Relaxed structures from a DFT study of Co(acac)2 adsorbed on Co(0001)

They can include metastable forms and reference structures, such as a clean host or a free molecule. Learned potentials proposed many of the starting structures, and made any amorphous part.

A slab (C10Co101H14O4, net moment 163.6 μB), relaxed in rev-vdW-DF2 with the first 50 atoms held:
129
Lattice="12.3913 0 0 -6.1956 10.7311 0 0 0 22.5" pbc="T T F"
Co 0 1.431 6
Co 2.478 1.431 6
Co 4.956 1.431 6
Co 7.435 1.431 6
Co 9.913 1.431 6
Co -1.239 3.577 6
Co 1.239 3.577 6
Co 3.717 3.577 6
Co 6.196 3.577 6
Co 8.674 3.577 6
Co -2.478 5.723 6
Co 0 5.723 6
Co 2.478 5.723 6
Co 4.957 5.723 6
Co 7.435 5.723 6
Co -3.717 7.87 6
Co -1.239 7.87 6
Co 1.239 7.87 6
Co 3.717 7.87 6
Co 6.196 7.87 6
Co -4.957 10.016 6
Co -2.478 10.016 6
Co 0 10.016 6
Co 2.478 10.016 6
Co 4.957 10.016 6
Co 1.239 0.715 8.001
Co 3.717 0.715 8.001
Co 6.196 0.715 8.001
Co 8.674 0.715 8.001
Co 11.152 0.715 8.001
Co 0 2.862 8.001
Co 2.478 2.862 8.001
Co 4.957 2.862 8.001
Co 7.435 2.862 8.001
Co 9.913 2.862 8.001
Co -1.239 5.008 8.001
Co 1.239 5.008 8.001
Co 3.717 5.008 8.001
Co 6.196 5.008 8.001
Co 8.674 5.008 8.001
Co -2.478 7.154 8.001
Co 0 7.154 8.001
Co 2.478 7.154 8.001
Co 4.957 7.154 8.001
Co 7.435 7.154 8.001
Co -3.717 9.3 8.001
Co -1.239 9.3 8.001
Co 1.239 9.3 8.001
Co 3.717 9.3 8.001
Co 6.196 9.3 8.001
Co 4.952 1.424 10.05
Co 7.439 1.425 10.038
Co -0.029 1.46 10.027
Co -1.231 3.571 10.05
Co 1.242 3.568 10.035
Co 3.706 3.566 10.04
Co 6.202 3.564 10.026
Co 8.677 3.57 10.037
Co -2.483 5.726 10.03
Co -0.005 5.726 10.032
Co 2.475 5.726 10.025
Co 4.959 5.714 10.017
Co 7.436 5.724 10.035
Co 1.235 7.873 10.037
Co 3.719 7.871 10.029
Co -4.96 9.994 10.009
Co -2.466 10.042 10.035
Co 0.003 10.011 10.046
Co 2.487 10.014 10.041
Co 2.485 1.449 10.052
Co 9.919 1.42 10.054
Co -3.727 7.85 10.058
Co -1.266 7.865 10.067
Co 6.21 7.864 10.067
Co 4.98 10.015 10.081
Co 1.189 0.692 11.857
Co 3.708 5.022 11.944
Co 6.183 4.974 11.942
Co 4.917 7.119 11.948
Co -3.617 9.301 11.927
Co 6.209 0.727 11.977
Co 8.684 0.709 11.985
Co 7.444 2.849 11.98
Co 4.973 2.88 11.953
Co 9.917 2.867 11.97
Co -1.242 5.023 11.96
Co 1.235 5.039 11.958
Co 8.676 4.978 11.963
Co -0.001 7.158 11.973
Co 2.463 7.158 11.973
Co -1.197 9.319 11.993
Co 1.25 9.301 11.984
Co 3.707 9.286 11.975
Co 11.148 0.691 12.062
Co 3.709 0.767 12.056
Co 0.008 2.918 12.092
Co 2.493 2.91 12.079
Co -2.494 7.143 12.098
Co 7.399 7.061 12.097
Co 6.206 9.22 12.059
O 0.184 0.807 13.755
O -2.975 9.183 13.847
Co -4.493 10.338 13.928
O 2.99 0.974 14.046
C 0.153 2.178 13.975
C 2.751 2.321 14.036
C 1.416 2.899 13.97
C 8.255 7.065 14.032
C -2.887 7.812 14.017
C 6.923 7.617 14.065
O 6.644 8.96 14.052
H 1.353 3.9 14.411
H 8.336 6.056 14.45
H 4.849 7.1 14.445
H 4.804 2.78 14.551
H 10.514 2.158 14.712
H 6.009 5.768 14.742
H 3.67 4.151 14.761
C 5.858 6.854 14.82
H -0.864 7.91 14.771
C 3.784 3.062 14.859
C -0.9 2.586 14.979
H -0.994 3.68 15.021
H -1.667 6.334 15.02
C -1.818 7.423 15.015
H 3.664 2.779 15.921
H 5.897 7.152 15.883
H -0.617 2.212 15.981
H -2.128 7.747 16.027

A slab (C10Co101H14O4, net moment 164.1 μB), relaxed in rev-vdW-DF2 with the first 50 atoms held:
129
Lattice="12.3913 0 0 -6.1956 10.7311 0 0 0 22.5" pbc="T T F"
Co 0 1.431 6
Co 2.478 1.431 6
Co 4.956 1.431 6
Co 7.435 1.431 6
Co 9.913 1.431 6
Co -1.239 3.577 6
Co 1.239 3.577 6
Co 3.717 3.577 6
Co 6.196 3.577 6
Co 8.674 3.577 6
Co -2.478 5.723 6
Co 0 5.723 6
Co 2.478 5.723 6
Co 4.957 5.723 6
Co 7.435 5.723 6
Co -3.717 7.87 6
Co -1.239 7.87 6
Co 1.239 7.87 6
Co 3.717 7.87 6
Co 6.196 7.87 6
Co -4.957 10.016 6
Co -2.478 10.016 6
Co 0 10.016 6
Co 2.478 10.016 6
Co 4.957 10.016 6
Co 1.239 0.715 8.001
Co 3.717 0.715 8.001
Co 6.196 0.715 8.001
Co 8.674 0.715 8.001
Co 11.152 0.715 8.001
Co 0 2.862 8.001
Co 2.478 2.862 8.001
Co 4.957 2.862 8.001
Co 7.435 2.862 8.001
Co 9.913 2.862 8.001
Co -1.239 5.008 8.001
Co 1.239 5.008 8.001
Co 3.717 5.008 8.001
Co 6.196 5.008 8.001
Co 8.674 5.008 8.001
Co -2.478 7.154 8.001
Co 0 7.154 8.001
Co 2.478 7.154 8.001
Co 4.957 7.154 8.001
Co 7.435 7.154 8.001
Co -3.717 9.3 8.001
Co -1.239 9.3 8.001
Co 1.239 9.3 8.001
Co 3.717 9.3 8.001
Co 6.196 9.3 8.001
Co 2.459 1.427 10.007
Co 7.418 1.429 10.041
Co 9.906 1.439 10.021
Co 1.218 3.571 10.045
Co 3.74 3.569 10.04
Co 8.668 3.587 10.031
Co -2.482 5.724 10.037
Co -0.003 5.726 10.034
Co 2.472 5.714 10.039
Co 4.956 5.725 10.041
Co 7.43 5.724 10.041
Co -1.242 7.878 10.05
Co 1.239 7.869 10.036
Co 3.718 7.865 10.04
Co 6.195 7.872 10.041
Co -2.466 9.979 10.03
Co -0.006 10.027 10.037
Co 2.48 10.014 10.025
Co 4.958 10.02 10.033
Co 4.973 1.432 10.068
Co -0.001 1.454 10.081
Co -1.224 3.569 10.064
Co 6.179 3.572 10.062
Co -3.726 7.876 10.051
Co -4.952 10.032 10.072
Co 3.665 0.683 11.873
Co 8.681 0.706 11.94
Co 2.497 2.886 11.91
Co 1.18 0.741 12.047
Co 11.108 0.712 11.96
Co 7.448 2.873 11.958
Co 9.886 2.877 11.952
Co -1.262 5.034 11.969
Co 1.234 5.01 11.98
Co 3.723 5.026 11.969
Co 6.192 5.013 11.984
Co 8.664 5.023 11.983
Co 2.48 7.149 11.98
Co -2.477 7.152 11.972
Co 0.007 7.151 11.968
Co 4.954 7.154 11.988
Co 7.43 7.158 11.986
Co -3.74 9.296 12.043
Co 1.266 9.285 11.962
Co 3.713 9.286 11.97
Co 6.175 9.284 11.971
Co 6.247 0.715 12.083
Co 4.942 2.845 12.112
Co -1.181 9.277 12.08
Co -0.033 2.905 12.19
O -2.878 10.52 13.687
C 5.873 1.263 14.047
Co 2.977 1.665 14.022
C -1.713 9.803 13.953
C -0.467 10.552 13.982
O 1.186 1.138 14.071
C 0.127 1.998 14.099
O 4.817 2.132 14.073
C 0.324 3.426 14.247
H 11.04 0.409 14.306
H 0.37 10.001 14.425
H 7.299 2.828 14.515
H -0.565 3.995 14.538
H 10.442 2.047 14.733
O 2.676 3.365 14.709
C 1.559 3.988 14.709
H -2.777 8.077 14.703
H 7.925 1.165 14.752
C 11.312 1.377 14.768
C 7.039 1.808 14.845
H 0.715 5.948 15.043
C -1.921 8.712 14.978
H -1.025 8.081 15.056
H 2.502 5.853 15.195
C 1.556 5.33 15.387
H 11.57 1.169 15.823
H 6.743 1.869 15.909
H -2.126 9.167 15.965
H 1.462 5.176 16.476

A slab (C10Co101H14O4, net moment 163.9 μB), relaxed in rev-vdW-DF2 with the first 50 atoms held:
129
Lattice="12.3913 0 0 -6.1956 10.7311 0 0 0 22.5" pbc="T T F"
Co 0 1.431 6
Co 2.478 1.431 6
Co 4.956 1.431 6
Co 7.435 1.431 6
Co 9.913 1.431 6
Co -1.239 3.577 6
Co 1.239 3.577 6
Co 3.717 3.577 6
Co 6.196 3.577 6
Co 8.674 3.577 6
Co -2.478 5.723 6
Co 0 5.723 6
Co 2.478 5.723 6
Co 4.957 5.723 6
Co 7.435 5.723 6
Co -3.717 7.87 6
Co -1.239 7.87 6
Co 1.239 7.87 6
Co 3.717 7.87 6
Co 6.196 7.87 6
Co -4.957 10.016 6
Co -2.478 10.016 6
Co 0 10.016 6
Co 2.478 10.016 6
Co 4.957 10.016 6
Co 1.239 0.715 8.001
Co 3.717 0.715 8.001
Co 6.196 0.715 8.001
Co 8.674 0.715 8.001
Co 11.152 0.715 8.001
Co 0 2.862 8.001
Co 2.478 2.862 8.001
Co 4.957 2.862 8.001
Co 7.435 2.862 8.001
Co 9.913 2.862 8.001
Co -1.239 5.008 8.001
Co 1.239 5.008 8.001
Co 3.717 5.008 8.001
Co 6.196 5.008 8.001
Co 8.674 5.008 8.001
Co -2.478 7.154 8.001
Co 0 7.154 8.001
Co 2.478 7.154 8.001
Co 4.957 7.154 8.001
Co 7.435 7.154 8.001
Co -3.717 9.3 8.001
Co -1.239 9.3 8.001
Co 1.239 9.3 8.001
Co 3.717 9.3 8.001
Co 6.196 9.3 8.001
Co -0.005 1.432 10.04
Co 4.967 1.42 10.007
Co 9.907 1.431 10.042
Co 2.47 1.457 10.038
Co -1.241 3.574 10.041
Co 6.218 3.607 10.03
Co -2.481 5.721 10.037
Co -0.009 5.716 10.031
Co 2.484 5.713 10.039
Co 4.947 5.714 10.037
Co 7.425 5.719 10.049
Co -3.721 7.868 10.034
Co 1.231 7.862 10.019
Co 3.716 7.873 10.024
Co 6.193 7.871 10.035
Co -4.947 10.016 10.039
Co -2.466 10.003 10.043
Co 2.47 10.017 10.033
Co 4.957 10.019 10.04
Co 7.415 1.429 10.073
Co 1.248 3.569 10.06
Co 3.705 3.593 10.066
Co 8.669 3.568 10.052
Co -1.244 7.887 10.063
Co -0.023 10.006 10.081
Co 3.68 0.723 11.906
Co 5.007 2.835 11.873
Co 2.478 7.17 11.938
Co 1.216 0.715 11.967
Co 6.197 0.652 12.05
Co 8.692 0.708 11.972
Co 11.149 0.716 11.987
Co 7.443 2.846 12.044
Co -0.008 2.86 11.982
Co 9.905 2.859 11.985
Co -1.253 4.995 11.983
Co 1.218 5.019 11.956
Co 8.668 5.013 11.972
Co -2.495 7.123 11.968
Co -0.006 7.13 11.95
Co 4.954 7.188 11.963
Co 7.429 7.165 11.967
Co -3.719 9.298 11.983
Co 1.259 9.268 11.958
Co 3.727 9.306 11.97
Co 6.195 9.307 11.978
Co 2.494 2.861 12.107
Co 3.687 5.056 12.081
Co 6.18 5.072 12.082
Co -1.268 9.253 12.187
O 5.936 2.981 13.694
Co 4.475 1.752 14.019
C 5.975 4.349 13.957
C 3.383 4.462 14.045
C 4.705 5.056 13.983
O 5.822 0.459 14.072
O 3.155 3.114 14.075
C -0.596 9.843 14.097
C -1.935 9.304 14.232
H 1.515 9.358 14.338
H 4.764 6.057 14.425
H 1.313 4.92 14.506
H -1.989 8.251 14.524
O 3.145 0.644 14.695
H 7.997 4.285 14.716
H 2.442 6.293 14.741
H 0.39 8.016 14.731
C -3.04 10.096 14.688
C 2.326 5.205 14.838
C 0.533 9.104 14.78
C 7.021 4.715 14.984
H -4.334 8.396 15.003
H 7.126 5.806 15.056
H -5.126 9.997 15.184
C -4.205 9.426 15.361
H 0.563 9.42 15.84
H 2.418 4.921 15.903
H 6.722 4.317 15.972
H -4.018 9.403 16.45

A slab (C10Co101H14O4, net moment 163.9 μB), relaxed in rev-vdW-DF2 with the first 50 atoms held:
129
Lattice="12.3913 0 0 -6.1956 10.7311 0 0 0 22.5" pbc="T T F"
Co 0 1.431 6
Co 2.478 1.431 6
Co 4.956 1.431 6
Co 7.435 1.431 6
Co 9.913 1.431 6
Co -1.239 3.577 6
Co 1.239 3.577 6
Co 3.717 3.577 6
Co 6.196 3.577 6
Co 8.674 3.577 6
Co -2.478 5.723 6
Co 0 5.723 6
Co 2.478 5.723 6
Co 4.957 5.723 6
Co 7.435 5.723 6
Co -3.717 7.87 6
Co -1.239 7.87 6
Co 1.239 7.87 6
Co 3.717 7.87 6
Co 6.196 7.87 6
Co -4.957 10.016 6
Co -2.478 10.016 6
Co 0 10.016 6
Co 2.478 10.016 6
Co 4.957 10.016 6
Co 1.239 0.715 8.001
Co 3.717 0.715 8.001
Co 6.196 0.715 8.001
Co 8.674 0.715 8.001
Co 11.152 0.715 8.001
Co 0 2.862 8.001
Co 2.478 2.862 8.001
Co 4.957 2.862 8.001
Co 7.435 2.862 8.001
Co 9.913 2.862 8.001
Co -1.239 5.008 8.001
Co 1.239 5.008 8.001
Co 3.717 5.008 8.001
Co 6.196 5.008 8.001
Co 8.674 5.008 8.001
Co -2.478 7.154 8.001
Co 0 7.154 8.001
Co 2.478 7.154 8.001
Co 4.957 7.154 8.001
Co 7.435 7.154 8.001
Co -3.717 9.3 8.001
Co -1.239 9.3 8.001
Co 1.239 9.3 8.001
Co 3.717 9.3 8.001
Co 6.196 9.3 8.001
Co -0.001 1.434 10.024
Co 2.482 1.422 10.02
Co 7.435 1.43 10.035
Co 9.913 1.433 10.035
Co -1.242 3.58 10.039
Co 1.244 3.578 10.032
Co 6.181 3.565 10.042
Co 8.661 3.577 10.04
Co -2.477 5.724 10.04
Co 0.002 5.723 10.041
Co 4.943 5.712 10.006
Co 7.44 5.749 10.039
Co -1.241 7.867 10.041
Co 1.239 7.862 10.05
Co 3.69 7.901 10.03
Co -4.967 10.005 10.041
Co -2.473 10.007 10.031
Co -0.003 10.014 10.036
Co 2.485 10.011 10.049
Co 4.963 10.006 10.036
Co 4.957 1.449 10.062
Co 3.736 3.567 10.08
Co 2.494 5.721 10.071
Co -3.731 7.86 10.062
Co 6.204 7.884 10.067
Co 1.235 0.731 11.941
Co 6.227 5.016 11.905
Co 4.9 7.128 11.874
Co 3.716 0.69 11.951
Co 6.206 0.685 11.968
Co 8.675 0.726 11.966
Co 11.153 0.748 11.962
Co 2.453 2.828 11.958
Co -0.014 2.867 11.971
Co 7.43 2.86 11.984
Co 9.909 2.868 11.978
Co 3.711 4.944 12.049
Co -1.24 5.008 11.986
Co 1.217 4.999 11.971
Co 8.693 5.008 11.967
Co 2.463 7.138 12.04
Co -2.476 7.152 11.983
Co 0.001 7.15 11.984
Co -3.702 9.311 11.958
Co -1.232 9.287 11.983
Co 1.239 9.306 11.97
Co 7.413 7.154 12.11
Co 6.22 9.348 12.083
Co 3.729 9.361 12.081
Co 4.979 2.815 12.183
O 3.969 7.265 13.692
Co 5.432 6.04 14.02
C 3.922 8.632 13.954
C 6.513 8.755 14.048
C 5.189 9.345 13.982
C 4.314 3.398 14.098
O 4.089 4.743 14.073
O 6.745 7.408 14.076
C 5.655 2.862 14.229
H 2.205 2.906 14.339
H 5.125 10.346 14.425
H 5.712 1.809 14.52
H -3.812 9.217 14.521
H 3.334 1.567 14.732
C 6.756 3.657 14.691
O 6.764 4.936 14.698
H 1.896 8.561 14.701
H -4.944 10.589 14.748
C 3.187 2.654 14.782
C -4.828 9.5 14.846
H 8.048 1.957 15.019
C 2.869 8.994 14.976
H 2.761 10.085 15.049
H 8.842 3.558 15.183
C 7.922 2.99 15.368
H 3.157 2.97 15.841
H -4.926 9.218 15.911
H 3.163 8.596 15.965
H 7.738 2.978 16.457
